Relaxed structures: amorphous SiO2/HfO2 with an oxide layer of 75% Ga and 25% Po

Each slab has the added oxide between SiO2 below and HfO2 above. Learned potentials melted, quenched and relaxed it. DFT then relaxed only its middle, for up to 12 steps.

A slab (Ga6Hf24O109Po2Si24), relaxed in r2SCAN:
165
Lattice="10.5 0 0 0 10.5 0 0 0 29" pbc="T T F"
O 5.078 5.465 5.326
O 4.267 8.167 5.272
O 4.216 2.88 5.401
O 3.462 0.288 5.515
O 9.48 2.924 5.713
O 1.594 2.156 5.795
O 6.843 3.628 5.765
O 1.657 8.867 5.911
Si 5.261 3.991 6.026
Si 5.203 6.975 5.951
Si 3.259 9.254 6.023
O 10.28 0.239 6.148
Si 3.172 1.799 6.072
O 6.788 7.422 6.054
O 8.656 5.58 6.235
Si 0.085 1.847 6.344
Si 8.335 3.964 6.339
O 9.494 8.159 6.284
Si 0.212 9.227 6.635
Si 8.275 7.118 6.716
O 4.516 6.729 7.391
O 4.916 3.97 7.638
O 3.715 9.208 7.593
O 3.427 1.845 7.683
O 0.013 2.103 7.945
O 8.313 3.641 7.92
O 8.092 7.309 8.336
O 0.502 9.185 8.253
Si 3.869 7.798 8.391
Si 4.4 2.756 8.611
Si 9.313 2.744 8.813
O 2.362 7.375 8.819
O 5.733 1.923 9.006
Si 1.083 8.169 9.365
O 8.346 1.632 9.468
O 10.305 7.27 9.737
O 3.544 3.318 9.834
Si 8.7 7.535 9.809
O 4.673 7.694 9.806
O 10.011 3.598 10.019
Si 6.889 1.96 10.143
O 8.103 9.004 10.141
O 1.589 8.879 10.696
O 6.584 0.631 11
O 3.196 5.701 10.967
O 6.987 3.257 11.055
O 8.319 6.63 11.089
Si 4.502 6.682 11.104
Si 3.124 4.097 11.182
O 5.775 5.771 11.345
Si 7.522 9.884 11.352
Si 0.013 3.706 11.557
O 1.632 3.659 11.614
O 3.666 10.098 11.833
O 1.083 0.556 11.882
Si 2.059 9.745 11.942
O 8.893 10.415 12.038
O 4.226 3.649 12.312
Ga 6.208 4.309 12.303
O 10.037 5.066 12.286
O 6.442 9.067 12.261
O 9.879 2.421 12.391
O 4.277 7.657 12.386
Si 10.123 0.824 12.521
Si 8.95 6.239 12.526
Si 4.839 9.167 12.61
O 7.681 5.553 13.37
O 9.438 7.502 13.439
O 1.731 9.01 13.375
O 6.157 3.32 13.951
O 10.116 0.409 14.12
O 4.704 9.639 14.137
Po 4.234 2.602 14.259
Ga 10.057 8.903 14.56
Ga 2.971 9.43 14.685
O 0.764 3.257 14.872
O 3.482 4.249 15.028
O 2.422 0.626 15.134
Ga 10.007 2.034 15.13
Po 7.432 6.587 15.265
O 1.478 6.231 15.544
Ga 6.845 3.402 15.842
Ga 1.787 4.427 15.784
O 8.682 8.792 15.805
O 8.399 2.335 15.915
O 6.23 5.153 15.957
O 8.925 5.527 15.995
O 0.78 8.837 15.981
O 3.227 8.296 16.078
O 5.318 2.266 16.157
Si 1.726 7.539 16.39
Si 1.76 0.967 16.541
O 0.137 1.056 16.727
O 2.446 2.332 17.042
O 2.185 4.64 17.65
O 2.397 10.471 17.731
O 5.121 0.057 17.811
O 7.609 3.701 17.848
O 10.229 3.776 17.844
O 10.359 7.122 17.767
O 7.747 7.22 17.784
Hf 9.054 8.819 17.766
Hf 4.244 1.897 17.925
O 5 7.238 17.919
O 2.346 7.312 17.945
O 8.128 0.207 17.955
Hf 9.023 2.093 18.028
Hf 9.145 5.47 18.072
O 4.796 3.8 18.166
Hf 3.948 8.938 18.169
Hf 3.901 5.569 18.322
Hf 1.283 3.787 19.242
O 0.154 9.197 19.185
Hf 6.635 0.142 19.381
O 0.168 1.868 19.352
Hf 6.519 7.243 19.43
Hf 1.374 0.308 19.51
Hf 6.44 3.754 19.483
Hf 1.063 7.288 19.486
O 5.529 1.883 19.552
O 2.743 1.991 19.745
O 0.14 5.479 19.655
O 5.426 8.978 19.686
O 8.008 2.05 19.838
O 5.402 5.546 19.775
O 7.95 5.494 19.795
O 7.98 8.89 19.782
O 2.688 5.525 19.914
O 2.706 9.002 19.861
O 1.605 0.246 21.507
O 6.855 0.243 21.507
O 1.605 3.744 21.508
O 6.852 3.745 21.509
O 1.605 7.245 21.506
O 6.855 7.241 21.506
O 4.132 0.246 21.708
O 9.385 0.242 21.706
O 4.133 3.748 21.707
O 9.383 3.74 21.708
O 4.133 7.246 21.705
O 9.383 7.243 21.704
Hf 3.022 1.996 21.991
Hf 8.272 1.991 21.992
Hf 3.021 5.497 21.992
Hf 8.272 5.492 21.991
Hf 3.022 8.995 21.991
Hf 8.273 8.993 21.991
Hf 0.361 0.241 23.094
Hf 5.607 0.244 23.094
Hf 0.358 3.74 23.094
Hf 5.607 3.745 23.095
Hf 0.357 7.241 23.093
Hf 5.61 7.244 23.093
O 1.656 1.993 23.465
O 4.462 1.997 23.52
O 6.903 1.993 23.463
O 9.715 1.99 23.519
O 1.656 5.495 23.465
O 4.465 5.498 23.518
O 6.907 5.496 23.466
O 9.716 5.492 23.516
O 1.656 8.993 23.465
O 4.464 8.994 23.518
O 6.905 8.996 23.463
O 9.715 8.991 23.518

A slab (Ga6Hf24O109Po2Si24), relaxed in r2SCAN:
165
Lattice="10.5 0 0 0 10.5 0 0 0 29" pbc="T T F"
O 6.141 0.869 5.367
O 5.346 5.989 5.545
O 4.824 8.987 5.488
O 6.362 3.542 5.593
O 8.602 1.873 5.654
O 3.577 0.885 5.987
Si 7.016 2.098 5.994
Si 4.957 0.007 6.095
O 0.947 1.643 6.128
O 10.083 3.88 6.117
O 1.465 5.712 6.221
O 9.335 6.486 6.178
Si 5.143 7.518 6.155
Si 9.977 2.309 6.463
Si 5.979 4.816 6.523
O 6.708 7.78 6.635
Si 10.425 5.354 6.673
Si 2.174 0.802 6.808
O 1.809 9.721 6.779
O 3.753 7.246 7.018
Si 7.979 6.825 7.053
O 7.331 5.355 7.242
Si 2.366 6.455 7.372
O 6.782 2.084 7.606
O 5.356 10.391 7.692
O 5.014 4.557 7.804
O 1.222 7.476 7.917
O 9.706 1.882 8.009
Si 1.21 9.049 8.127
O 10.347 5.186 8.288
O 2.41 1.189 8.404
O 8.545 7.534 8.373
O 10.334 9.829 8.402
Si 6.513 0.741 8.463
O 2.702 5.34 8.499
O 7.905 10.429 8.482
Si 9.359 0.531 8.843
Si 4.13 4.897 9.12
O 1.991 9.306 9.561
O 3.798 3.344 9.672
Si 2.879 2.001 9.752
Si 10.093 5.124 9.864
Si 8.222 7.488 9.945
O 6.271 0.954 10.053
O 4.692 5.916 10.21
O 9.709 0.982 10.333
O 8.753 5.964 10.344
O 6.664 7.528 10.341
O 4.292 8.604 10.33
O 9.72 3.625 10.355
O 3.57 0.751 10.53
O 1.52 2.404 10.536
Si 3.118 9.683 10.647
O 0.855 5.727 10.665
O 9.086 8.597 10.694
Si 10.466 2.3 10.893
Si 5.147 7.345 10.897
Si 6.344 0.915 11.688
O 5.78 2.395 12.073
O 7.878 0.754 12.299
Si 0.875 5.858 12.304
O 2.723 9.55 12.263
Ga 9.592 8.282 12.391
O 5.521 10.223 12.388
O 10.245 2.054 12.477
O 4.987 7.34 12.498
O 0.668 7.421 12.706
O 10.041 5.044 12.805
Po 8.085 5.346 12.838
O 2.126 5.073 12.891
Si 9.275 0.899 13.092
O 8.177 7.324 13.09
O 10.156 9.947 13.107
O 5.574 4.661 13.415
Si 5.299 3.05 13.477
Hf 4.441 9.076 13.606
Ga 1.488 9.789 13.742
O 3.77 2.753 13.929
Ga 2.286 4.251 14.503
O 9.105 1.34 14.624
O 6.261 2.416 14.598
O 1.712 0.855 14.699
O 2.473 8.525 14.661
O 7.982 5.125 14.821
Hf 5.366 5.97 14.926
O 5.489 7.967 14.988
O 0.394 3.943 15.056
O 3.417 5.792 15.111
O 4.494 10.404 15.127
Ga 3.453 1.428 15.432
Hf 7.497 1.808 15.94
Hf 0.358 1.986 15.934
O 2.452 3.065 15.942
Ga 9.433 4.679 15.964
Hf 2.415 7.267 16.315
O 7.1 0.032 16.474
O 9.047 2.931 16.633
O 5.848 5.151 16.592
O 10.361 0.086 16.692
Hf 5.763 9.144 16.782
O 3.686 1.458 17.339
O 2.011 5.553 17.274
O 9.781 5.775 17.304
O 3.946 7.833 17.297
O 6.486 2.707 17.51
O 7.001 7.819 17.451
O 0.919 8.039 17.599
O 0.899 2.282 17.8
Hf 2.51 3.666 17.904
Si 5.849 4.212 17.886
O 4.357 4.049 18.443
Po 0.256 9.841 18.485
O 5.23 9.696 18.652
Hf 0.499 6.198 18.799
O 8.86 9.377 18.957
Hf 3.985 0.818 19.149
O 6.933 4.539 19.064
O 1.078 4.348 19.268
Hf 7.643 7.802 19.306
O 2.771 9.738 19.311
Hf 3.907 8.079 19.422
Hf 7.442 2.668 19.477
Ga 0.54 2.629 19.652
O 2.316 1.895 19.845
O 9.308 1.933 19.792
O 9.278 6.74 19.819
O 2.301 6.917 19.794
O 5.83 1.619 19.892
O 5.743 7.202 19.887
O 0.526 2.998 21.536
O 4.019 3.001 21.534
O 7.527 2.998 21.533
O 0.525 8.247 21.531
O 7.527 8.248 21.529
O 4.019 8.25 21.531
O 0.529 0.471 21.726
O 4.027 0.475 21.725
O 7.529 0.473 21.727
O 0.53 5.72 21.727
O 4.027 5.724 21.726
O 7.529 5.722 21.721
Hf 2.277 1.592 22.019
Hf 5.779 1.59 22.017
Hf 9.28 1.589 22.018
Hf 2.277 6.841 22.017
Hf 5.78 6.84 22.012
Hf 9.28 6.839 22.014
Hf 0.529 4.254 23.12
Hf 4.027 4.257 23.117
Hf 7.53 4.256 23.114
Hf 0.528 9.503 23.116
Hf 4.027 9.507 23.115
Hf 7.529 9.502 23.114
O 2.279 0.156 23.545
O 5.778 0.154 23.544
O 9.279 0.153 23.545
O 2.277 2.965 23.491
O 5.777 2.965 23.485
O 9.279 2.962 23.489
O 2.28 5.407 23.547
O 5.781 5.406 23.541
O 9.277 5.405 23.543
O 2.275 8.214 23.487
O 5.778 8.214 23.48
O 9.277 8.211 23.483

A slab (Ga6Hf24O109Po2Si24), relaxed in r2SCAN:
165
Lattice="10.5 0 0 0 10.5 0 0 0 29" pbc="T T F"
O 1.266 4.502 5.311
O 0.423 7.21 5.419
O 9.204 5.132 5.488
O 2.024 1.841 5.636
O 6.231 4.824 5.676
O 7.524 7.031 5.745
O 1.295 9.807 5.704
O 6.347 9.361 5.826
Si 0.225 5.643 5.875
O 9.134 9.117 5.859
O 3.734 3.728 6.02
Si 2.143 3.384 6.14
Si 7.704 5.474 6.082
Si 0.193 8.676 6.144
O 3.873 10.435 6.228
Si 7.675 8.526 6.306
Si 2.305 0.413 6.37
Si 4.957 4.532 6.704
Si 5.14 9.681 6.901
O 4.251 5.845 7.343
O 0.579 5.734 7.469
O 7.866 5.01 7.631
O 4.654 8.32 7.64
O 1.551 3.405 7.682
O 0.396 8.59 7.736
O 5.615 3.677 7.921
O 7.579 8.41 7.931
O 2.048 0.667 7.953
O 5.914 10.472 8.103
O 7.849 2.363 8.37
Si 4.088 7.032 8.43
Si 7.139 3.821 8.45
Si 1.022 4.642 8.594
O 2.556 7.418 8.78
Si 7.001 9.549 8.926
Si 1.189 8.236 9.084
O 8.324 10.475 9.267
O 10.286 4.033 9.427
Si 1.986 0.6 9.55
O 2.139 5.057 9.676
Si 8.032 1.506 9.806
O 4.818 6.522 9.754
O 0.741 1.519 9.921
O 1.667 9.553 9.928
O 7.11 4.264 9.986
O 0.058 7.456 9.998
O 6.24 8.935 10.216
O 3.241 1.249 10.338
Si 0.115 2.857 10.506
O 9.141 2.256 10.829
O 6.935 1.185 10.935
Si 1.988 4.977 11.3
O 8.88 5.68 11.308
Si 4.774 6.342 11.349
Si 7.465 4.905 11.407
Si 10.081 6.789 11.418
O 1.197 3.542 11.547
Si 5.605 9.167 11.7
Si 3.888 1.323 11.832
O 3.494 5.412 11.824
O 6.218 5.852 11.826
O 0.998 6.101 11.878
O 4.938 2.545 12.016
O 4.666 7.834 12.023
O 4.597 10.377 11.962
O 7.38 3.737 12.521
O 9.632 7.806 12.562
O 6.862 9.274 12.731
Po 8.118 0.355 12.79
O 2.757 1.491 12.975
Si 6.113 2.89 13.106
O 6.761 1.493 13.704
Po 2.696 7.751 14.089
O 5.391 3.7 14.299
Ga 10.008 7.321 14.305
Si 2.141 1.907 14.438
O 0.367 5.794 14.539
O 0.922 8.611 14.515
O 3.518 9.484 14.544
O 1.814 3.461 14.618
O 8.898 10.128 14.618
O 0.931 0.901 14.786
O 3.346 1.619 15.567
Ga 0.503 4.348 15.601
O 6.136 9.25 15.66
Ga 4.779 2.951 15.793
O 2.886 6.859 15.794
O 9.246 7.922 15.864
Hf 0.153 9.98 15.902
O 9.609 3.289 16.026
Ga 7.881 9.266 16.032
Hf 4.596 10.322 16.027
O 5.921 1.581 16.304
O 8.914 0.018 17.179
O 4.033 3.607 17.33
O 3.822 8.997 17.32
O 0.858 8.593 17.41
O 0.974 0.695 17.514
O 1.128 3.284 17.541
O 0.741 5.908 17.473
Hf 9.731 2.17 17.64
O 7.903 5.82 17.762
Hf 2.634 7.31 17.773
O 7.725 8.326 17.756
O 4.583 6.438 17.881
Hf 9.557 7.121 17.935
O 4.364 0.858 17.978
O 7.834 2.657 17.988
Hf 2.667 2.096 18.069
Ga 6.137 1.913 18.157
Ga 6.301 7.135 18.302
Hf 0.929 4.636 19.134
Hf 4.384 4.755 19.108
O 5.921 3.446 19.226
O 9.751 3.467 19.246
Hf 7.853 4.385 19.178
Hf 4.268 9.753 19.236
Hf 8.006 9.842 19.188
Hf 0.851 9.852 19.171
O 5.949 8.674 19.349
O 2.553 8.634 19.425
O 9.677 8.596 19.365
O 6.406 0.673 19.538
O 2.726 3.456 19.512
O 2.581 5.992 19.467
O 2.505 0.722 19.645
O 9.642 0.67 19.602
O 9.73 5.954 19.625
O 6.221 5.867 19.706
O 0.908 4.798 21.285
O 4.411 4.79 21.288
O 7.907 4.793 21.286
O 0.903 10.044 21.285
O 4.409 10.04 21.291
O 7.899 10.043 21.289
O 0.908 2.068 21.487
O 4.408 2.065 21.494
O 7.906 2.069 21.489
O 0.906 7.32 21.471
O 4.405 7.314 21.479
O 7.903 7.318 21.475
Hf 2.656 0.954 21.781
Hf 6.157 0.951 21.782
Hf 9.655 0.954 21.775
Hf 2.654 6.201 21.769
Hf 6.155 6.199 21.769
Hf 9.654 6.203 21.763
Hf 0.908 3.54 22.871
Hf 4.41 3.536 22.876
Hf 7.91 3.539 22.873
Hf 0.904 8.784 22.864
Hf 4.406 8.782 22.869
Hf 7.904 8.783 22.867
O 2.655 4.827 23.241
O 6.16 4.827 23.244
O 9.657 4.829 23.236
O 2.651 10.072 23.243
O 6.153 10.07 23.249
O 9.651 10.073 23.24
O 2.657 2.388 23.308
O 6.159 2.386 23.31
O 9.659 2.388 23.302
O 2.652 7.632 23.295
O 6.154 7.63 23.296
O 9.656 7.633 23.291

A slab (Ga6Hf24O109Po2Si24), relaxed in r2SCAN:
165
Lattice="10.5 0 0 0 10.5 0 0 0 29" pbc="T T F"
O 4.432 2.27 5.241
O 1.666 3.479 5.357
O 6.175 0.134 5.526
O 9.395 3.806 5.585
O 7.003 2.709 5.658
O 8.606 9.774 5.909
Si 5.783 1.675 5.968
Si 3.135 2.977 5.974
O 7.207 5.324 6.201
O 6.801 7.912 6.183
O 0.163 8.031 6.232
Si 0.353 3.848 6.309
Si 7.929 3.869 6.311
Si 7.053 9.508 6.352
O 0.58 0.2 6.466
O 3.737 4.37 6.539
Si 10.016 9.482 6.649
O 2.503 6.864 6.685
O 0.433 5.36 6.926
O 2.725 1.775 6.979
Si 6.63 6.561 7.087
Si 0.928 6.899 7.138
Si 3.577 5.791 7.284
O 5.041 6.431 7.376
Si 1.262 1.297 7.469
O 0.365 2.667 7.456
O 5.627 1.62 7.602
O 8.175 3.65 7.898
O 6.676 9.743 7.925
O 9.646 9.429 8.217
O 7.392 6.573 8.532
Si 6.426 0.661 8.66
O 2.892 5.455 8.716
O 0.65 7.372 8.694
O 1.536 0.612 8.897
O 7.923 1.244 8.922
Si 8.049 2.812 9.242
Si 10.296 8.541 9.427
O 5.6 0.376 9.977
O 6.661 3.26 10.024
Si 7.945 6.722 10.056
O 9.328 2.996 10.205
O 9.025 7.912 10.205
Si 2.774 5.657 10.302
O 0.807 9.32 10.441
Si 1.596 0.258 10.486
O 8.63 5.391 10.654
O 4.191 6.276 10.759
O 3.165 0.485 10.884
O 2.353 4.191 10.932
O 1.711 6.702 10.977
O 6.679 6.985 11.02
Si 4.727 0.584 11.299
Si 9.065 4.036 11.423
Si 6.322 3.288 11.628
O 0.857 1.06 11.678
Si 5.449 6.26 11.749
O 5.334 2.001 11.952
O 5.631 4.684 12.104
O 10.431 4.292 12.22
O 4.94 9.781 12.231
O 7.822 3.406 12.303
Si 1.536 4.14 12.339
Si 1.718 7.038 12.58
O 2.844 8.156 12.946
O 5.186 7.211 13.069
O 2.097 5.474 13.153
O 0.31 7.45 13.183
Si 4.362 8.658 13.249
Si 0.909 1.391 13.29
O 1.804 2.841 13.279
O 9.898 1.691 13.715
O 1.658 0.311 14.248
O 4.647 9.274 14.704
Ga 10.402 7.101 14.918
O 7.429 0.603 15.216
O 8.927 6.05 15.151
Ga 8.99 1.502 15.264
O 5.266 4.72 15.319
O 8.017 3.173 15.538
Po 2.278 4.52 15.583
O 1.369 6.227 15.717
Po 5.918 6.659 15.692
O 4.866 1.942 15.883
Ga 6.164 3.242 15.877
Ga 1.089 10.152 15.885
Hf 5.79 10.46 15.905
O 0.191 8.538 16.019
O 0.433 3.703 16.132
Ga 9.18 4.55 16.075
O 10.465 1.036 16.398
O 4.124 7.082 16.436
O 6.751 8.685 16.442
O 2.885 4.227 17.494
O 2.086 9.487 17.52
O 6.477 6.107 17.61
O 5.306 0.544 17.84
O 6.039 3.365 17.849
O 2.174 1.71 17.948
O 9.022 4.052 17.866
O 9.224 6.733 17.943
Hf 0.211 2.549 17.978
O 9.099 9.27 17.975
Hf 4.119 2.437 18.115
O 8.891 1.61 18.16
O 1.984 6.787 18.214
Hf 3.604 7.986 18.196
Hf 0.291 8.05 18.166
Hf 7.507 8.006 18.25
O 5.513 8.411 18.616
Ga 7.569 2.761 18.745
O 0.599 4.179 19.273
Hf 2.072 0.206 19.415
Hf 2.341 5.216 19.421
Hf 5.816 5.234 19.443
Hf 9.073 0.075 19.499
O 4.112 4.025 19.535
Hf 9.255 5.394 19.473
O 0.452 9.459 19.621
Hf 5.528 10.19 19.635
O 3.563 9.379 19.723
O 0.354 1.479 19.842
O 4.003 6.574 19.773
O 7.427 9.39 19.796
O 3.939 1.393 19.874
O 7.489 4.184 19.915
O 7.414 6.671 19.926
O 7.204 1.374 19.96
O 0.265 6.731 19.977
O 2.132 0.284 21.583
O 5.633 0.288 21.583
O 9.14 0.284 21.584
O 2.131 5.534 21.584
O 5.63 5.537 21.582
O 9.14 5.535 21.584
O 2.132 2.812 21.779
O 5.628 2.815 21.776
O 9.129 2.813 21.781
O 2.128 8.062 21.783
O 5.628 8.064 21.78
O 9.126 8.062 21.782
Hf 0.38 1.699 22.067
Hf 3.879 1.701 22.067
Hf 7.378 1.703 22.068
Hf 0.377 6.949 22.07
Hf 3.877 6.952 22.069
Hf 7.376 6.951 22.07
Hf 2.131 4.286 23.168
Hf 5.629 4.287 23.167
Hf 9.132 4.286 23.168
Hf 2.129 9.537 23.169
Hf 5.629 9.537 23.168
Hf 9.129 9.536 23.169
O 0.381 0.329 23.541
O 3.879 0.332 23.54
O 7.381 0.331 23.538
O 0.381 5.58 23.543
O 3.879 5.582 23.541
O 7.38 5.58 23.539
O 0.381 3.14 23.591
O 3.881 3.14 23.593
O 7.377 3.141 23.593
O 0.376 8.389 23.593
O 3.879 8.392 23.594
O 7.375 8.39 23.596

A slab (Ga6Hf24O109Po2Si24), relaxed in r2SCAN:
165
Lattice="10.5 0 0 0 10.5 0 0 0 29" pbc="T T F"
O 7.487 4.775 5.283
O 4.785 4.361 5.392
O 6.222 2.207 5.555
O 9.976 4.324 5.716
O 9.567 6.902 5.748
O 2.153 3.563 5.752
Si 6.265 3.812 5.841
O 0.274 1.742 6.042
Si 8.825 5.439 6.046
O 1.538 8.068 5.968
O 9.984 9.557 6.137
O 6.051 10.086 6.115
O 8.296 1.01 6.209
Si 0.625 3.317 6.286
Si 3.409 4.463 6.275
O 2.889 5.972 6.297
O 4.306 8.141 6.372
Si 6.728 1.001 6.539
Si 10.488 8.053 6.486
Si 9.77 0.587 6.629
Si 2.859 7.511 6.737
Si 5.507 8.925 7.118
O 6.395 3.799 7.462
O 8.242 5.737 7.532
O 6.797 7.999 7.556
O 0.604 3.731 7.84
O 3.838 4.085 7.809
O 0.049 7.833 8.138
O 9.853 0.628 8.236
O 6.477 1.127 8.167
Si 7.15 6.618 8.349
O 2.609 7.785 8.32
O 4.895 9.647 8.437
Si 5.287 4.387 8.471
O 5.663 5.964 8.537
Si 1.254 8.109 9.179
Si 5.514 0.419 9.256
Si 1.038 3.219 9.381
Si 10.488 0.375 9.676
O 4.267 1.332 9.729
O 0.996 9.611 9.733
O 0.923 1.662 9.809
O 7.728 6.955 9.813
O 2.568 3.458 9.93
O 5.22 3.755 9.93
O 10.438 3.968 10.301
Si 3.983 2.789 10.415
O 6.512 0.128 10.522
O 1.214 7.151 10.464
O 9.255 0.285 10.749
O 5.557 7.761 11.139
Si 7.139 7.391 11.255
Si 7.839 10.332 11.404
O 7.923 8.745 11.714
Si 0.082 4.131 11.908
Si 1.696 6.656 11.915
O 4.217 2.682 11.995
O 3.623 9.418 12.042
O 1.354 5.113 12.068
O 3.299 6.796 12.08
Si 4.392 7.981 12.233
O 7.294 6.218 12.314
O 0.237 2.667 12.605
O 9.403 4.961 12.556
O 7.651 0.546 12.909
O 0.916 7.567 13.055
O 7.458 3.514 13.199
Ga 4.485 3.93 13.273
Si 7.947 5.069 13.273
O 2.131 1.114 13.466
O 4.978 8.061 13.761
Si 0.721 1.825 13.914
O 2.859 4.363 13.858
O 5.555 5.206 13.913
Po 3.671 10.408 13.866
Ga 6.985 2.041 14.037
O 10.274 0.572 14.367
O 5.209 2.476 14.478
Ga 8.601 10.406 14.505
O 8.923 8.623 14.662
O 8.228 5.645 14.753
Ga 4.97 6.583 14.914
O 2.616 9.064 14.897
Po 0.772 8.104 14.963
O 0.819 2.866 15.147
O 7.386 0.916 15.474
Hf 1.935 4.479 15.468
Ga 8.032 7.268 15.476
O 0.545 6.154 15.651
O 3.436 6.298 15.899
O 3.805 0.989 16.015
Si 4.569 2.434 15.988
O 6.321 7.066 16.172
O 3.552 3.589 16.362
O 5.668 2.405 17.197
O 8.778 7.334 17.278
O 1.627 4.759 17.637
O 1.599 9.979 17.646
O 8.777 10.076 17.566
O 1.638 1.963 17.748
O 8.813 2.082 17.666
O 8.695 4.874 17.735
Hf 7.072 0.882 17.843
O 5.266 5.163 17.821
O 1.661 7.259 17.784
Hf 3.377 6.089 17.892
Hf 7.039 6.092 17.933
Hf 10.442 6.103 17.928
Hf 3.288 0.669 17.983
O 5.248 10.23 17.966
Hf 10.442 0.909 18.085
O 3.832 7.726 18.946
Hf 5.267 3.547 19.133
O 6.823 7.712 19.082
Hf 8.664 8.774 19.099
O 3.641 2.304 19.183
Hf 1.744 3.404 19.188
Hf 8.723 3.448 19.189
Hf 1.696 8.691 19.188
O 6.921 2.337 19.326
Ga 5.281 8.885 19.302
O 10.309 7.559 19.357
O 10.462 2.31 19.554
O 0.005 4.838 19.594
O 3.405 4.819 19.601
O 6.997 4.864 19.648
O 10.45 10.078 19.632
O 7.177 10.196 19.62
O 3.265 10.078 19.688
O 1.717 3.692 21.285
O 5.22 3.689 21.283
O 8.714 3.691 21.282
O 1.721 8.942 21.289
O 5.215 8.94 21.283
O 8.716 8.94 21.286
O 1.717 0.97 21.481
O 5.215 0.968 21.482
O 8.716 0.967 21.479
O 1.718 6.22 21.48
O 5.217 6.217 21.477
O 8.717 6.219 21.48
Hf 3.467 5.105 21.766
Hf 6.966 5.105 21.766
Hf 10.466 5.107 21.767
Hf 3.466 10.355 21.771
Hf 6.965 10.355 21.767
Hf 10.467 10.357 21.77
Hf 1.717 2.443 22.87
Hf 5.216 2.443 22.87
Hf 8.716 2.443 22.867
Hf 1.719 7.691 22.872
Hf 5.217 7.692 22.868
Hf 8.717 7.692 22.871
O 3.468 3.738 23.241
O 6.967 3.74 23.244
O 10.464 3.739 23.241
O 3.47 8.987 23.247
O 6.964 8.989 23.242
O 10.466 8.988 23.245
O 3.465 1.296 23.296
O 6.967 1.297 23.292
O 10.466 1.298 23.294
O 3.468 6.544 23.292
O 6.967 6.546 23.292
O 10.468 6.546 23.294
